Relaxed surfaces of MoSc2Al3 (R-3m)

Miller indices refer to the conventional cell with roughly a = 5.4 Å, c = 12.8 Å. A slab's termination, or an adsorbate's site, needn't be the most stable one. Unless it was free, the lattice is the bulk crystal's, which may come from another functional.

A (10-11) slab (12 Al, 4 Mo and 8 Sc atoms), relaxed in r2SCAN with the first 12 atoms held:
24
Lattice="5.3343 0 0 -2.6289 4.6415 0 0 0 30.8032" pbc="T T F"
Al 1.32 0.785 11.833
Mo 0.005 3.106 11.833
Al 2.673 3.106 11.833
Sc 3.938 0.814 13.461
Al 1.323 2.338 14.024
Sc -1.293 3.863 14.588
Al -0.027 1.57 16.216
Mo 2.64 1.57 16.216
Al 1.325 3.891 16.216
Sc -1.391 3.92 17.844
Al 3.957 0.803 18.407
Sc 1.342 2.327 18.97
Al 2.651 0.03 7.383
Al 3.986 2.32 7.383
Mo 5.311 0.014 7.658
Sc 1.3 2.351 8.88
Al -1.292 3.862 9.645
Sc 4.064 0.74 10.175
Al 2.595 0.021 20.618
Mo 5.259 0.044 20.596
Al 3.966 2.373 20.618
Sc 1.306 2.348 22.098
Al -1.323 3.88 22.925
Sc 4.033 0.758 23.105

A (10-11) slab (24 Al, 8 Mo and 16 Sc atoms, net moment 0.7 μB), relaxed in r2SCAN with the first 26 atoms held:
48
Lattice="5.3343 0 0 -0.0765 9.2831 0 0 0 32.4314" pbc="T T F"
Sc 4.031 2.349 11.833
Sc 1.325 6.991 11.833
Al 1.312 3.874 12.396
Al 3.941 8.515 12.396
Sc 1.298 0.757 12.959
Sc 3.927 5.398 12.959
Al 4.014 0.785 14.588
Mo -0.005 3.106 14.588
Al 2.662 3.106 14.588
Al 1.309 5.427 14.588
Al -0.044 7.748 14.588
Mo 2.623 7.748 14.588
Sc 1.396 0.814 16.216
Sc 4.025 5.455 16.216
Al 4.012 2.338 16.779
Al 1.306 6.98 16.779
Sc 1.293 3.863 17.342
Sc 3.922 8.504 17.342
Al 0.027 1.57 18.97
Mo 2.694 1.57 18.97
Al 4.009 3.891 18.97
Mo -0.011 6.212 18.97
Al 2.656 6.212 18.97
Al 1.303 8.533 18.97
Sc 1.391 3.92 20.599
Sc 4.02 8.561 20.599
Sc 1.384 3.9 7.717
Al 4.048 5.266 7.935
Al 1.239 0.902 8.024
Sc 3.945 2.246 8.676
Sc 1.22 6.995 8.684
Al 1.311 2.308 10.249
Mo 2.599 4.645 10.162
Al 5.274 4.656 10.222
Al 3.934 6.949 10.165
Mo -0.076 9.265 10.187
Al 2.576 9.273 10.194
Al 1.373 0.799 21.165
Al 4.047 5.457 21.169
Sc 3.963 2.313 21.691
Sc 1.271 6.964 21.926
Mo 5.243 0.095 23.176
Mo 2.737 4.554 23.183
Al 1.327 2.347 23.405
Al 0.06 4.656 23.433
Al 3.942 6.988 23.431
Al 2.539 9.252 23.448
Sc 4.011 2.322 24.689

A (02-21) slab (30 Al, 10 Mo and 20 Sc atoms, net moment 0.7 μB), relaxed in r2SCAN:
60
Lattice="9.2172 0 0 3.1187 10.2811 0 0 0 26.3514" pbc="T T F"
Mo 3.134 10.275 7.818
Sc 4.677 1.402 8.439
Al 3.872 4.444 8.535
Sc 6.244 6.509 8.45
Al 5.492 9.558 8.489
Al 7.662 1.891 8.559
Al 9.983 9.583 8.571
Al 8.439 4.507 8.659
Al 9.166 6.994 8.668
Sc 1.447 2.243 8.935
Sc 3.078 7.614 8.939
Mo 6.155 3.723 9.745
Mo 7.711 8.906 9.776
Sc 1.617 5.125 10.543
Sc 3.166 10.267 10.59
Al 3.838 3.047 10.843
Al 4.62 5.612 10.843
Al 3.081 0.471 10.882
Al 8.477 3.063 10.873
Al 10.031 8.144 10.869
Al 5.422 8.178 10.885
Sc 6.106 0.96 11.176
Sc 7.645 6.082 11.22
Mo 1.57 2.338 12.059
Mo 3.119 7.469 12.064
Sc 6.228 3.716 12.913
Sc 7.786 8.867 12.895
Al 3.874 1.647 13.174
Al 8.482 1.638 13.178
Al 9.252 4.202 13.176
Al 5.413 6.756 13.178
Al 10.022 6.766 13.174
Al 10.811 9.342 13.176
Sc 3.059 4.687 13.439
Sc 4.619 9.817 13.456
Mo 6.167 0.934 14.287
Mo 7.716 6.065 14.292
Sc 1.641 2.322 15.132
Sc 3.18 7.443 15.176
Al 3.864 0.225 15.467
Al 8.473 0.259 15.483
Al 4.666 2.791 15.508
Al 10.027 5.34 15.479
Al 5.448 5.356 15.509
Al 6.206 7.933 15.47
Sc 7.67 3.278 15.808
Sc 9.239 8.418 15.761
Mo 3.131 4.68 16.606
Mo 4.694 9.778 16.575
Sc 6.209 0.789 17.412
Sc 7.839 6.16 17.416
Al 9.337 1.41 17.683
Al 10.065 3.896 17.693
Al 5.415 3.959 17.816
Al 10.842 6.512 17.793
Al 11.639 9.101 17.78
Sc 3.043 1.894 17.901
Sc 4.61 7.002 17.912
Al 6.914 9.127 17.862
Mo 9.272 8.41 18.534

A (11-20) slab (24 Al, 8 Mo and 16 Sc atoms), relaxed in r2SCAN:
48
Lattice="9.2172 0 0 3.1187 8.7657 0 0 0 25.6449" pbc="T T F"
Al 2.35 0.161 7.594
Al 3.818 4.222 7.594
Al 7.693 2.191 8.692
Al 4.643 6.574 8.651
Sc 4.693 1.69 8.88
Sc 1.475 2.693 8.88
Sc 10.91 6.028 8.921
Sc 7.594 7.12 8.921
Mo 0.075 0.082 8.958
Mo 6.092 4.301 8.958
Al 8.492 4.393 10.017
Al 10.012 8.756 10.017
Al 3.876 4.419 10.206
Al 5.411 8.73 10.206
Mo 1.573 4.403 11.436
Mo 7.714 8.746 11.436
Sc 9.265 1.619 11.452
Al 3.084 2.191 11.538
Sc 6.12 2.764 11.452
Sc 6.221 5.99 11.482
Al 9.252 6.574 11.466
Sc 3.066 7.159 11.482
Al 6.913 0.012 12.764
Al 8.472 4.371 12.764
Al 2.305 0.012 12.88
Al 3.863 4.371 12.88
Al 7.693 2.191 14.107
Sc 4.656 1.619 14.193
Sc 1.512 2.764 14.193
Mo 6.181 4.403 14.209
Sc 10.83 5.99 14.163
Al 4.643 6.574 14.179
Sc 7.674 7.159 14.163
Mo 12.323 8.746 14.209
Al 8.485 4.419 15.438
Al 10.019 8.73 15.438
Al 3.883 4.393 15.628
Al 5.404 8.756 15.628
Mo 4.684 0.082 16.687
Mo 10.701 4.301 16.687
Sc 6.301 6.028 16.724
Sc 2.985 7.12 16.724
Sc 9.302 1.69 16.765
Sc 6.083 2.693 16.765
Al 3.084 2.191 16.953
Al 9.252 6.574 16.994
Al 6.958 0.161 18.051
Al 8.427 4.222 18.051

A (11-23) slab (36 Al, 12 Mo and 24 Sc atoms, net moment 0.1 μB), relaxed in r2SCAN:
72
Lattice="5.3343 0 0 0.0545 17.8106 0 0 0 28.6063" pbc="T T F"
Al 1.192 2.874 7.635
Al 1.351 0.464 8.522
Al 2.686 4.841 8.517
Sc 1.367 7.698 8.465
Sc 4.031 16.48 8.463
Al 4.12 9.517 8.568
Al 0.052 13.652 8.555
Mo 0.051 4.845 8.785
Mo 2.771 13.735 8.82
Sc 4.073 2.031 8.916
Sc 1.461 10.973 8.98
Al 4.026 6.922 9.657
Al 1.368 15.779 9.68
Sc 1.305 2.883 10.644
Sc 4.028 11.797 10.657
Al 2.631 0.01 10.827
Mo 2.675 8.928 10.786
Mo 5.344 17.787 10.817
Al 4.006 4.476 10.91
Al 5.349 8.924 10.858
Al 1.37 13.368 10.926
Sc 1.385 6.06 11.108
Sc 4.06 14.934 11.122
Al 4.015 2.01 12.025
Al 1.391 10.924 12.048
Sc 4.005 6.901 12.902
Sc 1.351 15.804 12.898
Al 1.392 8.497 13.13
Al 4.069 17.395 13.123
Al 0.034 4.034 13.191
Mo 2.708 4.046 13.171
Mo 0.076 12.95 13.201
Al 2.737 12.938 13.206
Sc 1.391 1.204 13.413
Sc 4.107 10.109 13.424
Al 1.383 6.065 14.303
Al 4.077 14.97 14.303
Sc 3.992 2.021 15.182
Sc 1.375 10.926 15.194
Mo 0.057 8.084 15.436
Al 2.731 8.096 15.415
Al 0.083 17.003 15.4
Mo 2.744 16.991 15.405
Al 1.374 3.633 15.477
Al 4.085 12.546 15.484
Sc 4.095 5.229 15.704
Sc 1.469 14.137 15.709
Al 1.374 1.206 16.558
Al 4.085 10.12 16.582
Sc 1.38 6.07 17.498
Sc 4.094 15.006 17.485
Al 2.751 3.206 17.749
Al 4.094 7.654 17.696
Al 1.45 16.573 17.68
Mo 0.091 3.202 17.821
Al 0.135 12.12 17.779
Mo 2.811 12.153 17.789
Sc 4.072 0.334 17.95
Sc 1.46 9.247 17.963
Al 4.074 5.208 18.949
Al 1.451 14.161 18.927
Sc 1.305 1.157 19.626
Sc 4.027 10.099 19.69
Mo 2.714 7.285 19.821
Mo 0.049 16.206 19.786
Al 3.979 2.613 20.038
Sc 1.398 4.432 20.141
Al 0.079 7.289 20.089
Al 1.415 11.666 20.084
Sc 4.123 13.461 20.144
Al 2.768 16.289 20.052
Al 1.573 9.256 20.971

A (21-31) slab (36 Al, 12 Mo and 24 Sc atoms, net moment 2.9 μB), relaxed in r2SCAN:
72
Lattice="10.6686 0 0 -2.5634 11.6757 0 0 0 25.3541" pbc="T T F"
Al 1.529 6.46 7.577
Sc 1.327 1.523 7.925
Sc 6.68 1.585 7.922
Al 0.023 4.29 8.24
Al 5.362 4.288 8.256
Al 3.963 9.986 8.345
Al -1.386 10.015 8.378
Mo 2.71 4.289 8.503
Mo 8.006 4.183 8.604
Sc -1.207 6.996 9.02
Sc 4.056 6.968 9.019
Al 4.028 2.149 9.138
Al 9.399 2.136 9.153
Sc 1.328 8.911 9.418
Sc 6.687 8.974 9.484
Mo 0.015 0.013 10.043
Al 6.679 5.882 9.988
Al 0.117 11.643 10.041
Mo 2.793 11.673 10.011
Al 1.346 5.806 10.094
Al 5.443 11.644 10.055
Sc 1.434 2.739 10.714
Sc 6.782 2.75 10.694
Al -1.252 9.524 10.947
Al 4.081 9.522 10.927
Sc 9.302 4.618 11.126
Sc 4.002 4.617 11.153
Al 4.042 1.504 11.794
Al 9.37 1.51 11.817
Mo 0.075 7.387 11.803
Al 2.736 7.369 11.825
Mo 5.402 7.378 11.768
Al 8.064 7.374 11.814
Sc 1.47 10.111 12.422
Sc 6.802 10.114 12.45
Al 1.388 5.218 12.677
Al 6.723 5.218 12.677
Sc 1.306 0.326 12.932
Sc 6.643 0.323 12.904
Al 0.041 3.068 13.529
Al 5.381 3.062 13.54
Al 4.076 8.927 13.537
Mo 2.701 3.05 13.551
Mo 8.043 3.058 13.586
Al -1.266 8.933 13.56
Sc -1.226 5.82 14.201
Sc 4.143 5.819 14.228
Al 4.028 0.913 14.407
Al 9.364 0.915 14.427
Sc 1.342 7.698 14.64
Sc 6.663 7.687 14.66
Al 1.43 4.631 15.26
Mo 2.761 10.424 15.311
Mo 8.089 10.44 15.343
Al 0.096 10.47 15.313
Al 5.439 10.469 15.299
Al 6.766 4.555 15.366
Sc 1.448 1.525 15.937
Sc 6.759 1.463 15.87
Al -1.252 8.288 16.216
Al 4.046 8.301 16.201
Sc 3.983 3.441 16.335
Sc 9.389 3.469 16.335
Mo 5.439 6.254 16.75
Mo 0.066 6.148 16.851
Al 4.162 0.422 16.976
Al 9.482 0.451 17.009
Al 2.754 6.147 17.114
Al 8.083 6.149 17.098
Sc 1.449 8.914 17.429
Sc 6.765 8.852 17.432
Al 1.247 3.976 17.777

A (01-12) slab (18 Al, 6 Mo and 12 Sc atoms, net moment 1 μB), relaxed in r2SCAN:
36
Lattice="5.3343 0 0 -0.011 10.7437 0 0 0 26.261" pbc="T T F"
Al 0.022 2.683 7.45
Mo 2.779 2.686 7.735
Sc 3.996 0.154 8.516
Sc 3.989 5.227 8.507
Al 1.336 4.066 9.344
Al 1.323 6.784 9.346
Al 1.343 1.313 9.36
Al 1.303 9.344 9.371
Sc 4.021 2.691 10.272
Sc 4.09 8.056 10.331
Al 2.656 5.43 11.216
Mo 5.314 5.37 11.222
Al 2.655 10.688 11.227
Mo 5.325 0.007 11.253
Sc 1.313 2.686 12.216
Sc 1.327 8.059 12.243
Al 4.017 1.344 13.13
Al 4.013 4.034 13.111
Al 4.012 6.716 13.13
Al 4.01 9.397 13.15
Sc 1.387 0.002 14.045
Sc 1.362 5.373 14.018
Al 0.034 2.744 15.034
Mo 2.709 2.681 15.008
Al 0.033 8.002 15.045
Mo 2.709 8.062 15.039
Sc 3.934 5.375 15.93
Sc 4.002 10.74 15.989
Al 1.357 1.375 16.901
Al 1.385 4.087 16.89
Al 1.366 6.647 16.915
Al 1.353 9.366 16.917
Sc 4.038 2.534 17.745
Sc 4.035 8.205 17.754
Mo 5.255 0.002 18.526
Al 2.677 0.005 18.811

A (12-32) slab (42 Al, 14 Mo and 28 Sc atoms, net moment 0.5 μB), relaxed in r2SCAN:
84
Lattice="9.2883 0 0 2.9946 13.7623 0 0 0 26.7849" pbc="T T F"
Al 1.473 6.762 7.594
Mo 3.087 13.653 7.787
Sc 5.077 11.798 8.046
Sc 8.47 4.777 8.146
Al 2.349 1.055 8.239
Al 11.413 11.325 8.246
Al 5.298 4.484 8.337
Al 8.475 7.878 8.346
Sc 2.338 4.035 8.793
Sc 8.471 10.799 8.874
Al 6.221 8.915 9.126
Al 9.36 2.069 9.163
Mo 10.767 8.926 9.232
Mo 4.531 2.106 9.265
Sc 7.055 0.056 9.585
Sc 3.764 6.956 9.581
Al 6.937 13.402 9.855
Al 6.904 3.087 9.99
Al 3.797 9.94 9.956
Al 9.948 6.526 10.057
Sc 6.853 6.14 10.427
Sc 3.718 13.042 10.413
Mo 6.13 11.037 10.749
Al 4.59 4.133 10.866
Mo 9.229 4.093 10.852
Al 10.761 10.992 10.864
Sc 2.363 2.078 11.3
Sc 8.491 8.937 11.328
Al 5.374 8.574 11.619
Al 8.47 1.716 11.722
Al 2.257 5.148 11.732
Al 8.432 12.031 11.672
Sc 5.384 1.309 12.077
Sc 2.231 8.192 12.111
Mo 4.597 6.166 12.545
Al 6.097 13.043 12.5
Al 9.227 6.145 12.589
Mo 10.728 13.056 12.567
Sc 3.811 11.026 12.948
Sc 6.938 4.143 13.009
Al 0.759 0.318 13.392
Al 3.829 3.759 13.398
Al 6.9 7.199 13.392
Al 9.972 10.639 13.387
Sc 9.99 3.372 13.837
Sc 6.863 10.255 13.776
Mo 3.073 1.342 14.218
Mo 9.204 8.232 14.24
Al 4.574 8.253 14.196
Al 7.704 1.355 14.285
Sc 2.282 6.206 14.674
Sc 8.416 13.089 14.707
Al 5.369 2.367 15.113
Al 2.256 9.25 15.053
Al 5.331 12.683 15.063
Al 8.427 5.824 15.166
Sc 5.31 5.461 15.457
Sc 11.437 12.32 15.485
Al 3.039 3.406 15.921
Mo 4.572 10.305 15.933
Al 9.211 10.265 15.919
Mo 7.67 3.361 16.036
Sc 0.794 1.356 16.372
Sc 6.948 8.258 16.358
Al 3.853 7.872 16.728
Al 10.004 4.458 16.829
Al 6.897 11.311 16.795
Al 6.864 0.996 16.93
Sc 3.751 0.58 17.2
Sc 10.037 7.442 17.204
Mo 9.27 12.292 17.52
Mo 3.033 5.472 17.553
Al 4.441 12.329 17.622
Al 7.58 5.483 17.659
Sc 5.33 3.599 17.911
Sc 11.463 10.363 17.991
Al 5.326 6.521 18.439
Al 8.502 9.914 18.448
Al 2.388 3.074 18.538
Al 11.452 13.343 18.546
Sc 5.331 9.621 18.639
Sc 8.723 2.6 18.739
Mo 1.425 0.746 18.998
Al 3.039 7.636 19.191

A (20-25) slab (36 Al, 12 Mo and 24 Sc atoms, net moment 1.8 μB), relaxed in r2SCAN:
72
Lattice="10.7437 0 0 2.6951 11.646 0 0 0 25.3076" pbc="T T F"
Mo 2.692 4.171 7.771
Sc 2.708 9.212 7.875
Sc 8.022 9.183 7.876
Al 5.316 0.617 8.285
Al 10.796 0.639 8.291
Al 4.059 6.41 8.282
Al 12.069 6.411 8.285
Al 6.698 6.524 8.427
Al 9.426 6.537 8.417
Sc 5.193 3.615 8.934
Sc 10.932 3.626 8.928
Mo 5.321 8.535 9.255
Mo 10.818 8.536 9.255
Sc 2.692 1.776 9.449
Sc 8.055 1.678 9.517
Al 8.069 4.786 9.886
Al 9.399 10.66 10.043
Al 2.691 4.903 10.137
Al 4.023 10.696 10.071
Al 6.735 10.673 10.068
Al 12.116 10.687 10.058
Sc 2.694 7.91 10.703
Sc 8.064 7.881 10.694
Mo 5.397 1.186 10.898
Mo 10.735 1.197 10.899
Sc 5.387 6.114 11.163
Sc 10.741 6.114 11.158
Al 6.73 3.331 11.713
Al 9.402 3.333 11.718
Al 1.346 3.319 11.805
Al 4.044 3.315 11.8
Al 5.371 9.145 11.819
Al 10.766 9.131 11.811
Sc 2.697 0.52 12.407
Sc 8.063 0.506 12.406
Mo 8.065 5.448 12.624
Mo 2.7 5.444 12.683
Sc 2.701 10.386 12.902
Sc 8.067 10.371 12.901
Al 5.394 1.747 13.488
Al 10.742 1.761 13.497
Al 6.72 7.577 13.507
Al 9.419 7.573 13.502
Al 4.035 7.561 13.595
Al 12.107 7.558 13.59
Sc 5.377 4.778 14.144
Sc 10.768 4.778 14.149
Mo 5.367 9.706 14.409
Mo 10.773 9.694 14.408
Sc 2.701 3.011 14.613
Sc 8.07 2.982 14.604
Al 4.029 0.218 15.24
Al 6.741 0.195 15.236
Al 9.392 0.205 15.249
Al 8.073 5.989 15.17
Al 1.365 0.231 15.265
Al 2.695 6.106 15.422
Sc 2.709 9.214 15.79
Sc 8.072 9.116 15.858
Mo 5.443 2.357 16.052
Mo 10.691 2.355 16.053
Sc 5.572 7.276 16.373
Sc 10.577 7.266 16.38
Al 1.338 4.355 16.891
Al 4.066 4.368 16.881
Al 6.705 4.482 17.026
Al 9.439 4.48 17.022
Al 5.448 10.275 17.022
Al 10.712 10.252 17.017
Sc 2.742 1.708 17.431
Sc 8.057 1.679 17.433
Mo 8.073 6.721 17.536
